Relaxed structures from a DFT study of Cl at the Σ7 (321)[-111] symmetric tilt grain boundary in fcc Rh

They can include metastable forms and reference structures, such as a clean host or a free molecule. Learned potentials proposed many of the starting structures, and made any amorphous part.

A periodic cell (ClRh143), relaxed in r2SCAN with the first 24 atoms held:
144
Lattice="8.7772 -4.1051 0 2.1943 8.2103 0 0 0 24.8754" pbc="T T T"
Rh 4.859 -0.434 0.525
Rh 2.664 3.671 0.525
Rh 9.247 3.671 0.525
Rh 2.851 1.184 0.847
Rh 9.433 1.184 0.847
Rh 7.239 5.289 0.847
Rh 9.316 -1.677 1.377
Rh 7.122 2.428 1.377
Rh 4.928 6.534 1.377
Rh 0.515 -0.152 1.903
Rh 7.097 -0.152 1.903
Rh 4.903 3.953 1.903
Rh 3.806 -0.152 22.973
Rh 1.611 3.953 22.973
Rh 8.194 3.953 22.973
Rh 6.025 -1.676 23.498
Rh 3.831 2.429 23.498
Rh 10.413 2.429 23.498
Rh 8.336 -2.921 24.029
Rh 6.142 1.184 24.029
Rh 3.947 5.289 24.029
Rh 1.568 -0.434 24.351
Rh 8.15 -0.434 24.351
Rh 5.956 3.671 24.351
Rh 7.141 -2.768 2.418
Rh 4.946 1.337 2.419
Rh 2.752 5.441 2.417
Rh 4.937 -1.325 2.945
Rh 2.74 2.777 2.943
Rh 9.323 2.778 2.943
Rh 2.741 0.145 3.402
Rh 9.323 0.146 3.4
Rh 7.128 4.252 3.403
Rh 0.558 1.615 3.936
Rh 7.141 1.619 3.93
Rh 4.948 5.724 3.932
Rh 7.146 -1.019 4.438
Rh 4.952 3.086 4.438
Rh 2.758 7.19 4.432
Rh 4.955 0.445 4.96
Rh 2.762 4.549 4.954
Rh 9.341 4.548 4.953
Rh 4.957 -2.202 5.462
Rh 2.765 1.911 5.466
Rh 9.346 1.902 5.458
Rh 2.756 -0.731 5.938
Rh 9.338 -0.728 5.937
Rh 7.146 3.375 5.941
Rh 7.157 0.75 6.48
Rh 0.575 0.753 6.471
Rh 4.965 4.856 6.483
Rh 7.148 -1.885 6.963
Rh 4.968 2.222 6.966
Rh 2.76 6.33 6.958
Rh 4.956 -0.428 7.462
Rh 2.767 3.673 7.454
Rh 9.344 3.683 7.456
Rh 2.771 1.033 7.989
Rh 9.355 1.04 7.979
Rh 7.159 5.138 7.992
Rh 9.354 -1.598 8.479
Rh 7.16 2.503 8.501
Rh 4.955 6.611 8.496
Rh 0.597 -0.122 9.008
Rh 7.173 -0.13 9.022
Rh 4.985 3.974 9.03
Rh 2.788 5.431 9.449
Rh 7.182 -2.769 9.481
Rh 4.986 1.343 9.478
Rh 4.961 -1.315 9.989
Rh 2.773 2.787 9.995
Rh 9.348 2.78 9.964
Rh 2.805 0.167 10.514
Rh 9.389 0.18 10.523
Rh 7.196 4.276 10.559
Rh 0.594 1.736 11.018
Rh 5.004 5.79 11.023
Rh 7.168 1.686 11.059
Rh 7.027 -1.179 11.573
Rh 4.842 2.901 11.589
Rh 5.03 0.425 11.907
Rh 2.861 4.53 11.892
Rh 9.472 4.562 11.927
Cl 2.272 6.857 11.98
Rh 1.637 0.353 12.88
Rh 8.281 0.431 12.968
Rh 6.076 4.542 12.966
Rh 3.718 -1.174 13.298
Rh 1.512 2.896 13.268
Rh 8.086 2.945 13.308
Rh 6.021 -2.452 13.815
Rh 3.79 1.625 13.792
Rh 1.616 5.715 13.929
Rh 6.035 0.135 14.34
Rh 3.843 4.234 14.34
Rh 10.403 4.264 14.421
Rh 8.207 -1.344 14.857
Rh 5.984 2.753 14.854
Rh 3.815 6.876 14.893
Rh 1.627 1.311 15.378
Rh 8.193 1.315 15.401
Rh 6.012 5.422 15.383
Rh 3.826 -0.153 15.852
Rh 1.629 3.946 15.861
Rh 8.2 3.952 15.868
Rh 6.013 -1.624 16.371
Rh 3.812 2.474 16.366
Rh 10.395 2.482 16.417
Rh 8.203 -3.086 16.904
Rh 6.007 1.015 16.885
Rh 3.817 5.115 16.888
Rh 1.624 -0.443 17.417
Rh 8.204 -0.445 17.411
Rh 6.003 3.658 17.405
Rh 1.621 2.192 17.91
Rh 8.201 2.202 17.916
Rh 6.012 6.305 17.906
Rh 3.825 0.73 18.393
Rh 1.633 4.832 18.402
Rh 8.212 4.84 18.398
Rh 6.011 -0.748 18.925
Rh 3.817 3.352 18.926
Rh 10.4 3.357 18.939
Rh 8.215 -2.217 19.417
Rh 6.02 1.887 19.412
Rh 3.83 5.989 19.416
Rh 1.635 0.424 19.922
Rh 8.217 0.428 19.917
Rh 6.024 4.531 19.912
Rh 3.831 -1.033 20.438
Rh 1.634 3.068 20.435
Rh 8.218 3.075 20.441
Rh 6.022 -2.495 20.944
Rh 3.827 1.607 20.944
Rh 1.634 5.712 20.943
Rh 6.014 0.137 21.468
Rh 3.82 4.239 21.467
Rh 10.403 4.243 21.476
Rh 8.211 -1.333 21.934
Rh 6.016 2.77 21.932
Rh 3.823 6.875 21.932
Rh 1.645 1.33 22.456
Rh 8.228 1.33 22.453
Rh 6.033 5.433 22.452

A periodic cell (ClRh143), relaxed in r2SCAN with the first 24 atoms held:
144
Lattice="8.7772 -4.1051 0 2.1943 8.2103 0 0 0 24.8754" pbc="T T T"
Rh 4.859 -0.434 0.525
Rh 2.664 3.671 0.525
Rh 9.247 3.671 0.525
Rh 2.851 1.184 0.847
Rh 9.433 1.184 0.847
Rh 7.239 5.289 0.847
Rh 9.316 -1.677 1.377
Rh 7.122 2.428 1.377
Rh 4.928 6.534 1.377
Rh 0.515 -0.152 1.903
Rh 7.097 -0.152 1.903
Rh 4.903 3.953 1.903
Rh 3.806 -0.152 22.973
Rh 1.611 3.953 22.973
Rh 8.194 3.953 22.973
Rh 6.025 -1.676 23.498
Rh 3.831 2.429 23.498
Rh 10.413 2.429 23.498
Rh 8.336 -2.921 24.029
Rh 6.142 1.184 24.029
Rh 3.947 5.289 24.029
Rh 1.568 -0.434 24.351
Rh 8.15 -0.434 24.351
Rh 5.956 3.671 24.351
Rh 7.134 -2.772 2.42
Rh 4.941 1.332 2.422
Rh 2.747 5.44 2.42
Rh 4.926 -1.331 2.945
Rh 2.733 2.774 2.942
Rh 9.317 2.776 2.944
Rh 2.729 0.137 3.403
Rh 9.312 0.142 3.403
Rh 7.118 4.247 3.406
Rh 0.545 1.616 3.924
Rh 7.129 1.616 3.933
Rh 4.936 5.718 3.932
Rh 7.13 -1.026 4.438
Rh 4.937 3.079 4.438
Rh 2.744 7.181 4.444
Rh 4.937 0.435 4.962
Rh 2.743 4.538 4.956
Rh 9.326 4.544 4.959
Rh 4.935 -2.209 5.466
Rh 2.743 1.894 5.451
Rh 9.323 1.893 5.456
Rh 9.316 -0.742 5.942
Rh 7.122 3.365 5.947
Rh 2.735 -0.733 5.951
Rh 0.548 0.743 6.471
Rh 7.132 0.739 6.484
Rh 4.94 4.844 6.482
Rh 7.122 -1.894 6.969
Rh 4.931 2.209 6.964
Rh 2.735 6.316 6.956
Rh 4.931 -0.439 7.468
Rh 2.732 3.664 7.458
Rh 9.313 3.671 7.457
Rh 2.742 1.023 7.979
Rh 9.312 1.022 7.975
Rh 7.125 5.125 7.992
Rh 9.318 -1.611 8.491
Rh 7.125 2.492 8.497
Rh 4.936 6.593 8.497
Rh 0.555 -0.131 8.985
Rh 7.133 -0.147 9.04
Rh 4.931 3.959 9.038
Rh 2.747 5.438 9.425
Rh 7.139 -2.781 9.491
Rh 4.942 1.33 9.487
Rh 4.923 -1.334 10.012
Rh 2.746 2.746 9.97
Rh 9.316 2.778 9.984
Rh 2.77 0.154 10.538
Rh 9.296 0.152 10.522
Rh 7.155 4.254 10.539
Rh 0.567 1.643 11.051
Rh 7.127 1.691 11.078
Rh 4.997 5.782 11.055
Rh 2.687 7.14 11.478
Rh 7.009 -1.198 11.597
Rh 4.841 2.932 11.579
Rh 5.003 0.433 11.915
Rh 9.387 4.53 11.915
Cl 2.475 4.817 11.915
Rh 8.276 0.426 12.983
Rh 1.756 0.461 12.981
Rh 6.115 4.531 12.974
Rh 3.732 -1.193 13.29
Rh 8.121 2.915 13.295
Rh 1.601 2.981 13.286
Rh 6.053 -2.425 13.825
Rh 3.87 1.681 13.827
Rh 1.672 5.748 13.884
Rh 6.06 0.151 14.35
Rh 10.47 4.26 14.33
Rh 3.901 4.238 14.401
Rh 8.241 -1.338 14.866
Rh 6.042 2.771 14.88
Rh 3.845 6.885 14.873
Rh 1.662 1.334 15.39
Rh 8.235 1.324 15.403
Rh 6.057 5.438 15.394
Rh 3.862 -0.144 15.855
Rh 1.666 3.953 15.88
Rh 8.251 3.963 15.85
Rh 6.051 -1.614 16.381
Rh 3.853 2.484 16.396
Rh 10.429 2.495 16.38
Rh 8.235 -3.081 16.884
Rh 6.041 1.022 16.894
Rh 3.851 5.135 16.898
Rh 1.648 -0.431 17.414
Rh 8.234 -0.435 17.414
Rh 6.041 3.671 17.413
Rh 1.648 2.209 17.915
Rh 8.234 2.213 17.915
Rh 6.04 6.318 17.913
Rh 3.85 0.741 18.398
Rh 1.658 4.849 18.397
Rh 8.242 4.847 18.394
Rh 6.035 -0.741 18.932
Rh 3.842 3.365 18.935
Rh 10.421 3.367 18.939
Rh 8.237 -2.212 19.414
Rh 6.044 1.894 19.417
Rh 3.849 6.001 19.414
Rh 1.653 0.433 19.919
Rh 8.237 0.436 19.916
Rh 6.044 4.541 19.916
Rh 3.845 -1.027 20.442
Rh 1.652 3.08 20.439
Rh 8.235 3.081 20.439
Rh 6.037 -2.492 20.945
Rh 3.843 1.613 20.945
Rh 1.648 5.72 20.945
Rh 6.026 0.141 21.472
Rh 3.832 4.247 21.472
Rh 10.414 4.247 21.475
Rh 8.222 -1.33 21.931
Rh 6.027 2.775 21.932
Rh 3.832 6.879 21.934
Rh 1.652 1.333 22.454
Rh 8.234 1.333 22.454
Rh 6.039 5.437 22.456

A periodic cell (ClRh143), relaxed in r2SCAN with the first 24 atoms held:
144
Lattice="8.7772 -4.1051 0 2.1943 8.2103 0 0 0 24.8754" pbc="T T T"
Rh 4.859 -0.434 0.525
Rh 2.664 3.671 0.525
Rh 9.247 3.671 0.525
Rh 2.851 1.184 0.847
Rh 9.433 1.184 0.847
Rh 7.239 5.289 0.847
Rh 9.316 -1.677 1.377
Rh 7.122 2.428 1.377
Rh 4.928 6.534 1.377
Rh 0.515 -0.152 1.903
Rh 7.097 -0.152 1.903
Rh 4.903 3.953 1.903
Rh 3.806 -0.152 22.973
Rh 1.611 3.953 22.973
Rh 8.194 3.953 22.973
Rh 6.025 -1.676 23.498
Rh 3.831 2.429 23.498
Rh 10.413 2.429 23.498
Rh 8.336 -2.921 24.029
Rh 6.142 1.184 24.029
Rh 3.947 5.289 24.029
Rh 1.568 -0.434 24.351
Rh 8.15 -0.434 24.351
Rh 5.956 3.671 24.351
Rh 7.137 -2.771 2.418
Rh 4.94 1.335 2.42
Rh 2.748 5.436 2.421
Rh 4.929 -1.329 2.944
Rh 2.735 2.774 2.945
Rh 9.316 2.774 2.941
Rh 2.732 0.142 3.405
Rh 9.314 0.137 3.408
Rh 7.12 4.247 3.402
Rh 0.548 1.613 3.928
Rh 7.129 1.615 3.929
Rh 4.936 5.718 3.931
Rh 7.131 -1.026 4.435
Rh 4.938 3.078 4.437
Rh 2.745 7.187 4.434
Rh 4.942 0.436 4.96
Rh 2.749 4.547 4.961
Rh 9.329 4.543 4.957
Rh 4.941 -2.211 5.457
Rh 2.748 1.895 5.461
Rh 9.327 1.897 5.452
Rh 2.741 -0.74 5.943
Rh 9.323 -0.735 5.933
Rh 7.127 3.364 5.941
Rh 0.555 0.74 6.478
Rh 7.139 0.743 6.478
Rh 4.951 4.84 6.486
Rh 7.132 -1.891 6.963
Rh 4.935 2.207 6.967
Rh 2.742 6.311 6.952
Rh 4.934 -0.439 7.464
Rh 2.741 3.673 7.461
Rh 9.324 3.674 7.455
Rh 2.73 1.019 7.995
Rh 9.328 1.031 7.978
Rh 7.117 5.122 7.978
Rh 9.306 -1.614 8.455
Rh 7.134 2.492 8.493
Rh 4.939 6.59 8.489
Rh 0.556 -0.142 9.011
Rh 7.151 -0.144 9.027
Rh 4.939 3.953 9.039
Rh 7.122 -2.774 9.462
Rh 4.958 1.323 9.486
Rh 2.762 5.451 9.472
Rh 4.939 -1.336 9.993
Rh 2.763 2.78 9.985
Rh 9.333 2.791 9.987
Rh 2.796 0.102 10.514
Rh 9.346 0.229 10.536
Rh 7.174 4.266 10.545
Rh 7.143 1.694 11.053
Rh 4.964 5.783 11.059
Cl 0.938 2.072 11.405
Rh 6.999 -1.192 11.584
Rh 4.837 2.904 11.596
Rh 2.619 6.994 11.587
Rh 5.041 0.422 11.915
Rh 2.863 4.545 11.913
Rh 9.474 4.529 11.88
Rh 1.708 0.401 12.957
Rh 8.274 0.445 12.971
Rh 6.111 4.536 12.967
Rh 3.749 -1.18 13.301
Rh 8.145 2.958 13.285
Rh 1.611 3.049 13.466
Rh 6.067 -2.443 13.795
Rh 3.861 1.66 13.817
Rh 1.661 5.777 13.822
Rh 6.058 0.143 14.35
Rh 3.882 4.261 14.355
Rh 10.447 4.257 14.357
Rh 8.218 -1.329 14.886
Rh 6.035 2.772 14.868
Rh 3.841 6.883 14.871
Rh 1.646 1.311 15.408
Rh 8.236 1.338 15.38
Rh 6.052 5.433 15.389
Rh 3.848 -0.145 15.859
Rh 1.656 3.962 15.892
Rh 8.238 3.963 15.858
Rh 6.035 -1.614 16.382
Rh 3.845 2.487 16.381
Rh 10.425 2.488 16.388
Rh 8.225 -3.082 16.89
Rh 6.035 1.024 16.883
Rh 3.843 5.129 16.89
Rh 1.642 -0.441 17.417
Rh 8.225 -0.431 17.416
Rh 6.032 3.669 17.409
Rh 1.644 2.208 17.919
Rh 8.226 2.21 17.912
Rh 6.032 6.314 17.912
Rh 3.848 0.738 18.395
Rh 1.654 4.849 18.411
Rh 8.234 4.844 18.395
Rh 6.03 -0.742 18.93
Rh 3.836 3.361 18.933
Rh 10.418 3.363 18.933
Rh 8.231 -2.212 19.417
Rh 6.039 1.894 19.413
Rh 3.845 5.996 19.419
Rh 1.649 0.433 19.917
Rh 8.233 0.436 19.916
Rh 6.038 4.538 19.915
Rh 3.842 -1.027 20.44
Rh 1.649 3.078 20.44
Rh 8.231 3.078 20.44
Rh 6.033 -2.492 20.944
Rh 3.84 1.612 20.944
Rh 1.646 5.721 20.955
Rh 6.023 0.14 21.469
Rh 3.828 4.245 21.473
Rh 10.411 4.247 21.471
Rh 8.219 -1.33 21.932
Rh 6.025 2.774 21.931
Rh 3.831 6.88 21.934
Rh 1.65 1.333 22.456
Rh 8.231 1.333 22.456
Rh 6.038 5.437 22.454

A periodic cell (ClRh143), relaxed in r2SCAN with the first 24 atoms held:
144
Lattice="8.7772 -4.1051 0 2.1943 8.2103 0 0 0 24.8754" pbc="T T T"
Rh 4.859 -0.434 0.525
Rh 2.664 3.671 0.525
Rh 9.247 3.671 0.525
Rh 2.851 1.184 0.847
Rh 9.433 1.184 0.847
Rh 7.239 5.289 0.847
Rh 9.316 -1.677 1.377
Rh 7.122 2.428 1.377
Rh 4.928 6.534 1.377
Rh 0.515 -0.152 1.903
Rh 7.097 -0.152 1.903
Rh 4.903 3.953 1.903
Rh 3.806 -0.152 22.973
Rh 1.611 3.953 22.973
Rh 8.194 3.953 22.973
Rh 6.025 -1.676 23.498
Rh 3.831 2.429 23.498
Rh 10.413 2.429 23.498
Rh 8.336 -2.921 24.029
Rh 6.142 1.184 24.029
Rh 3.947 5.289 24.029
Rh 1.568 -0.434 24.351
Rh 8.15 -0.434 24.351
Rh 5.956 3.671 24.351
Rh 7.137 -2.771 2.419
Rh 4.942 1.335 2.423
Rh 2.748 5.436 2.429
Rh 4.931 -1.33 2.944
Rh 2.735 2.773 2.944
Rh 9.316 2.776 2.943
Rh 2.734 0.144 3.403
Rh 9.312 0.141 3.401
Rh 7.121 4.247 3.404
Rh 0.552 1.618 3.933
Rh 7.133 1.615 3.932
Rh 4.944 5.73 3.939
Rh 7.136 -1.024 4.436
Rh 4.942 3.083 4.438
Rh 2.748 7.192 4.435
Rh 2.751 4.55 4.945
Rh 4.943 0.44 4.961
Rh 9.335 4.54 4.957
Rh 4.954 -2.21 5.461
Rh 2.749 1.901 5.468
Rh 9.333 1.896 5.458
Rh 2.741 -0.743 5.944
Rh 9.325 -0.738 5.946
Rh 7.132 3.362 5.946
Rh 0.561 0.747 6.476
Rh 7.14 0.739 6.483
Rh 4.949 4.843 6.482
Rh 7.122 -1.901 6.965
Rh 4.925 2.219 6.976
Rh 2.744 6.321 6.964
Rh 4.933 -0.439 7.462
Rh 2.74 3.682 7.464
Rh 9.332 3.672 7.465
Rh 2.75 1.027 7.972
Rh 9.34 1.023 7.986
Rh 7.139 5.129 7.986
Rh 9.32 -1.602 8.482
Rh 7.143 2.494 8.495
Rh 4.938 6.593 8.491
Rh 0.575 -0.108 9.022
Rh 7.148 -0.15 9.018
Rh 4.957 3.976 8.992
Rh 7.144 -2.774 9.485
Rh 5.014 1.288 9.464
Rh 2.747 5.451 9.468
Rh 4.943 -1.353 10.007
Rh 9.336 2.789 10.001
Rh 9.294 0.215 10.52
Rh 7.171 4.261 10.541
Rh 2.797 0.087 10.569
Cl 2.774 2.462 10.594
Rh 4.932 5.743 11.036
Rh 0.535 1.704 11.083
Rh 7.16 1.693 11.071
Rh 7.028 -1.188 11.588
Rh 4.895 2.929 11.551
Rh 2.634 7.011 11.6
Rh 5.048 0.423 11.914
Rh 2.763 4.532 11.878
Rh 9.416 4.537 11.909
Rh 1.703 0.421 12.989
Rh 8.305 0.422 12.974
Rh 6.126 4.544 12.963
Rh 3.728 -1.183 13.286
Rh 8.125 2.92 13.291
Rh 1.535 2.939 13.368
Rh 6.049 -2.435 13.818
Rh 3.857 1.65 13.834
Rh 1.661 5.766 13.822
Rh 6.063 0.144 14.347
Rh 3.868 4.246 14.328
Rh 10.444 4.247 14.347
Rh 8.216 -1.342 14.879
Rh 6.025 2.771 14.862
Rh 3.831 6.866 14.876
Rh 1.651 1.316 15.405
Rh 8.233 1.327 15.391
Rh 6.039 5.429 15.388
Rh 3.847 -0.152 15.856
Rh 1.653 3.961 15.868
Rh 8.235 3.96 15.852
Rh 6.032 -1.619 16.381
Rh 3.839 2.488 16.379
Rh 10.418 2.487 16.382
Rh 8.222 -3.087 16.888
Rh 6.031 1.023 16.882
Rh 3.837 5.124 16.884
Rh 1.638 -0.442 17.413
Rh 8.221 -0.439 17.412
Rh 6.027 3.667 17.407
Rh 1.64 2.206 17.916
Rh 8.222 2.207 17.909
Rh 6.026 6.312 17.909
Rh 3.843 0.737 18.392
Rh 1.649 4.842 18.395
Rh 8.23 4.842 18.394
Rh 6.026 -0.743 18.929
Rh 3.833 3.36 18.93
Rh 10.414 3.36 18.933
Rh 8.229 -2.214 19.414
Rh 6.035 1.891 19.412
Rh 3.841 5.993 19.414
Rh 1.647 0.431 19.916
Rh 8.23 0.433 19.915
Rh 6.035 4.535 19.914
Rh 3.84 -1.028 20.436
Rh 1.646 3.078 20.439
Rh 8.229 3.077 20.438
Rh 6.031 -2.494 20.942
Rh 3.838 1.61 20.943
Rh 1.643 5.716 20.946
Rh 6.021 0.139 21.469
Rh 3.827 4.244 21.471
Rh 10.41 4.244 21.47
Rh 8.218 -1.332 21.932
Rh 6.024 2.773 21.931
Rh 3.83 6.878 21.931
Rh 1.649 1.331 22.454
Rh 8.231 1.332 22.453
Rh 6.037 5.436 22.453

A periodic cell (ClRh143), relaxed in r2SCAN with the first 24 atoms held:
144
Lattice="8.7772 -4.1051 0 2.1943 8.2103 0 0 0 24.8754" pbc="T T T"
Rh 4.859 -0.434 0.525
Rh 2.664 3.671 0.525
Rh 9.247 3.671 0.525
Rh 2.851 1.184 0.847
Rh 9.433 1.184 0.847
Rh 7.239 5.289 0.847
Rh 9.316 -1.677 1.377
Rh 7.122 2.428 1.377
Rh 4.928 6.534 1.377
Rh 0.515 -0.152 1.903
Rh 7.097 -0.152 1.903
Rh 4.903 3.953 1.903
Rh 3.806 -0.152 22.973
Rh 1.611 3.953 22.973
Rh 8.194 3.953 22.973
Rh 6.025 -1.676 23.498
Rh 3.831 2.429 23.498
Rh 10.413 2.429 23.498
Rh 8.336 -2.921 24.029
Rh 6.142 1.184 24.029
Rh 3.947 5.289 24.029
Rh 1.568 -0.434 24.351
Rh 8.15 -0.434 24.351
Rh 5.956 3.671 24.351
Rh 7.138 -2.769 2.418
Rh 4.943 1.336 2.421
Rh 2.752 5.442 2.419
Rh 4.932 -1.328 2.945
Rh 2.737 2.779 2.944
Rh 9.319 2.773 2.946
Rh 2.736 0.145 3.403
Rh 9.318 0.144 3.4
Rh 7.123 4.249 3.403
Rh 0.554 1.621 3.924
Rh 7.133 1.617 3.931
Rh 4.941 5.722 3.931
Rh 7.14 -1.022 4.441
Rh 4.944 3.084 4.439
Rh 2.753 7.196 4.438
Rh 4.949 0.44 4.958
Rh 2.754 4.547 4.957
Rh 9.334 4.553 4.95
Rh 9.337 1.909 5.445
Rh 4.949 -2.208 5.46
Rh 2.754 1.901 5.457
Rh 2.76 -0.736 5.944
Rh 9.327 -0.735 5.942
Rh 7.134 3.372 5.944
Rh 0.561 0.742 6.462
Rh 7.147 0.746 6.473
Rh 4.952 4.849 6.481
Rh 7.136 -1.884 6.974
Rh 4.947 2.217 6.966
Rh 2.748 6.327 6.953
Rh 4.938 -0.43 7.469
Rh 2.737 3.672 7.469
Rh 9.333 3.684 7.452
Rh 9.339 1.022 7.946
Rh 2.747 1.036 7.98
Rh 7.146 5.133 7.993
Rh 9.334 -1.607 8.491
Rh 7.151 2.491 8.489
Rh 4.964 6.614 8.486
Rh 0.577 -0.114 8.996
Rh 7.133 -0.131 9.015
Rh 4.967 3.97 9.037
Rh 2.835 5.458 9.431
Rh 7.164 -2.767 9.509
Rh 4.948 1.345 9.487
Rh 4.934 -1.318 10.006
Rh 2.752 2.771 9.968
Rh 9.361 2.791 9.976
Rh 2.771 0.175 10.534
Rh 7.166 4.284 10.541
Cl 9.337 0.644 10.938
Rh 0.555 1.684 11.039
Rh 7.069 1.728 11.077
Rh 4.966 5.787 11.064
Rh 2.697 7.087 11.529
Rh 4.774 2.925 11.611
Rh 6.915 -1.267 11.662
Rh 4.999 0.437 11.915
Rh 9.41 4.501 11.933
Rh 2.781 4.566 11.872
Rh 8.244 0.389 12.985
Rh 1.723 0.452 12.974
Rh 6.105 4.53 12.963
Rh 3.73 -1.187 13.298
Rh 1.572 2.937 13.342
Rh 8.1 2.916 13.321
Rh 6.035 -2.462 13.85
Rh 3.847 1.657 13.834
Rh 1.653 5.768 13.851
Rh 3.851 4.25 14.316
Rh 6.041 0.129 14.361
Rh 10.45 4.247 14.352
Rh 8.219 -1.352 14.886
Rh 6.014 2.762 14.874
Rh 3.826 6.87 14.863
Rh 1.646 1.313 15.406
Rh 8.221 1.318 15.402
Rh 6.031 5.422 15.389
Rh 3.833 -0.156 15.867
Rh 8.227 3.949 15.868
Rh 1.643 3.956 15.869
Rh 6.026 -1.625 16.39
Rh 3.832 2.486 16.382
Rh 10.413 2.483 16.385
Rh 8.218 -3.092 16.894
Rh 6.021 1.015 16.888
Rh 3.832 5.121 16.88
Rh 1.632 -0.447 17.414
Rh 8.216 -0.445 17.416
Rh 6.021 3.661 17.411
Rh 1.634 2.204 17.916
Rh 8.216 2.199 17.917
Rh 6.023 6.304 17.912
Rh 3.837 0.733 18.396
Rh 1.645 4.838 18.398
Rh 8.228 4.836 18.399
Rh 6.022 -0.749 18.933
Rh 3.829 3.358 18.93
Rh 10.412 3.353 18.934
Rh 8.226 -2.219 19.419
Rh 6.031 1.887 19.415
Rh 3.837 5.991 19.415
Rh 1.642 0.428 19.918
Rh 8.226 0.428 19.919
Rh 6.032 4.533 19.916
Rh 3.837 -1.031 20.438
Rh 1.643 3.074 20.44
Rh 8.225 3.073 20.441
Rh 6.028 -2.496 20.946
Rh 3.834 1.609 20.943
Rh 1.641 5.714 20.947
Rh 6.019 0.138 21.471
Rh 3.825 4.242 21.471
Rh 10.408 4.242 21.472
Rh 8.216 -1.334 21.933
Rh 6.021 2.771 21.933
Rh 3.828 6.876 21.933
Rh 1.648 1.33 22.454
Rh 8.23 1.33 22.456
Rh 6.036 5.436 22.454

A periodic cell (ClRh143), relaxed in r2SCAN with the first 24 atoms held:
144
Lattice="8.7772 -4.1051 0 2.1943 8.2103 0 0 0 24.8754" pbc="T T T"
Rh 4.859 -0.434 0.525
Rh 2.664 3.671 0.525
Rh 9.247 3.671 0.525
Rh 2.851 1.184 0.847
Rh 9.433 1.184 0.847
Rh 7.239 5.289 0.847
Rh 9.316 -1.677 1.377
Rh 7.122 2.428 1.377
Rh 4.928 6.534 1.377
Rh 0.515 -0.152 1.903
Rh 7.097 -0.152 1.903
Rh 4.903 3.953 1.903
Rh 3.806 -0.152 22.973
Rh 1.611 3.953 22.973
Rh 8.194 3.953 22.973
Rh 6.025 -1.676 23.498
Rh 3.831 2.429 23.498
Rh 10.413 2.429 23.498
Rh 8.336 -2.921 24.029
Rh 6.142 1.184 24.029
Rh 3.947 5.289 24.029
Rh 1.568 -0.434 24.351
Rh 8.15 -0.434 24.351
Rh 5.956 3.671 24.351
Rh 7.136 -2.767 2.415
Rh 4.94 1.334 2.418
Rh 2.747 5.438 2.42
Rh 4.929 -1.328 2.945
Rh 2.735 2.778 2.944
Rh 9.319 2.784 2.948
Rh 2.732 0.143 3.402
Rh 9.316 0.146 3.407
Rh 7.119 4.253 3.402
Rh 0.55 1.619 3.93
Rh 7.135 1.623 3.919
Rh 4.938 5.719 3.93
Rh 7.134 -1.022 4.438
Rh 4.939 3.083 4.436
Rh 2.753 7.186 4.438
Rh 9.329 4.544 4.945
Rh 4.94 0.439 4.955
Rh 2.746 4.541 4.963
Rh 4.941 -2.202 5.463
Rh 2.747 1.897 5.46
Rh 9.331 1.901 5.458
Rh 2.726 -0.743 5.939
Rh 7.128 3.377 5.94
Rh 9.307 -0.741 5.959
Rh 7.128 0.741 6.443
Rh 0.554 0.746 6.48
Rh 4.947 4.847 6.483
Rh 7.124 -1.892 6.957
Rh 4.941 2.204 6.964
Rh 2.739 6.322 6.969
Rh 4.915 -0.431 7.452
Rh 2.745 3.672 7.471
Rh 9.33 3.697 7.456
Rh 2.742 1.028 7.982
Rh 9.368 1.05 7.958
Rh 7.145 5.158 8
Rh 9.342 -1.647 8.489
Rh 7.132 2.553 8.478
Rh 4.94 6.607 8.496
Rh 0.558 -0.131 9.024
Rh 4.95 3.983 9.033
Cl 7.342 0.27 9.363
Rh 7.139 -2.772 9.504
Rh 4.885 1.358 9.488
Rh 2.781 5.45 9.484
Rh 4.912 -1.32 10.027
Rh 2.738 2.785 10.02
Rh 9.335 2.788 10.004
Rh 2.757 0.17 10.535
Rh 7.164 4.305 10.545
Rh 9.417 0.184 10.563
Rh 0.528 1.694 11.057
Rh 4.954 5.805 11.07
Rh 7.145 1.804 11.189
Rh 4.809 2.938 11.606
Rh 2.64 7.034 11.585
Rh 6.927 -1.265 11.722
Rh 5.001 0.439 11.903
Rh 9.403 4.49 11.932
Rh 2.829 4.556 11.913
Rh 1.722 0.433 12.964
Rh 8.309 0.405 12.972
Rh 6.117 4.534 12.97
Rh 3.741 -1.182 13.299
Rh 1.548 2.923 13.289
Rh 8.124 2.91 13.342
Rh 3.85 1.665 13.83
Rh 1.663 5.772 13.823
Rh 6.041 -2.463 13.854
Rh 6.062 0.136 14.343
Rh 3.872 4.249 14.34
Rh 10.459 4.245 14.355
Rh 8.232 -1.346 14.875
Rh 6.028 2.762 14.878
Rh 3.84 6.872 14.869
Rh 1.658 1.321 15.39
Rh 8.239 1.315 15.401
Rh 6.042 5.424 15.392
Rh 3.854 -0.149 15.855
Rh 1.659 3.955 15.855
Rh 8.24 3.952 15.877
Rh 6.037 -1.623 16.388
Rh 3.841 2.484 16.381
Rh 10.427 2.482 16.383
Rh 8.229 -3.088 16.89
Rh 6.033 1.015 16.887
Rh 3.839 5.123 16.884
Rh 1.645 -0.441 17.409
Rh 8.227 -0.444 17.413
Rh 6.031 3.662 17.412
Rh 1.642 2.204 17.912
Rh 8.226 2.197 17.918
Rh 6.031 6.309 17.911
Rh 3.846 0.735 18.394
Rh 1.652 4.838 18.395
Rh 8.235 4.839 18.401
Rh 6.029 -0.747 18.932
Rh 3.835 3.359 18.931
Rh 10.419 3.357 18.932
Rh 8.233 -2.218 19.416
Rh 6.037 1.888 19.415
Rh 3.845 5.994 19.413
Rh 1.65 0.429 19.915
Rh 8.232 0.428 19.918
Rh 6.037 4.535 19.916
Rh 3.842 -1.03 20.438
Rh 1.648 3.074 20.439
Rh 8.231 3.074 20.44
Rh 6.033 -2.496 20.945
Rh 3.839 1.61 20.943
Rh 1.645 5.714 20.943
Rh 6.022 0.139 21.471
Rh 3.828 4.244 21.47
Rh 10.411 4.242 21.471
Rh 8.219 -1.334 21.933
Rh 6.024 2.772 21.932
Rh 3.83 6.877 21.931
Rh 1.649 1.33 22.453
Rh 8.232 1.33 22.454
Rh 6.037 5.436 22.455
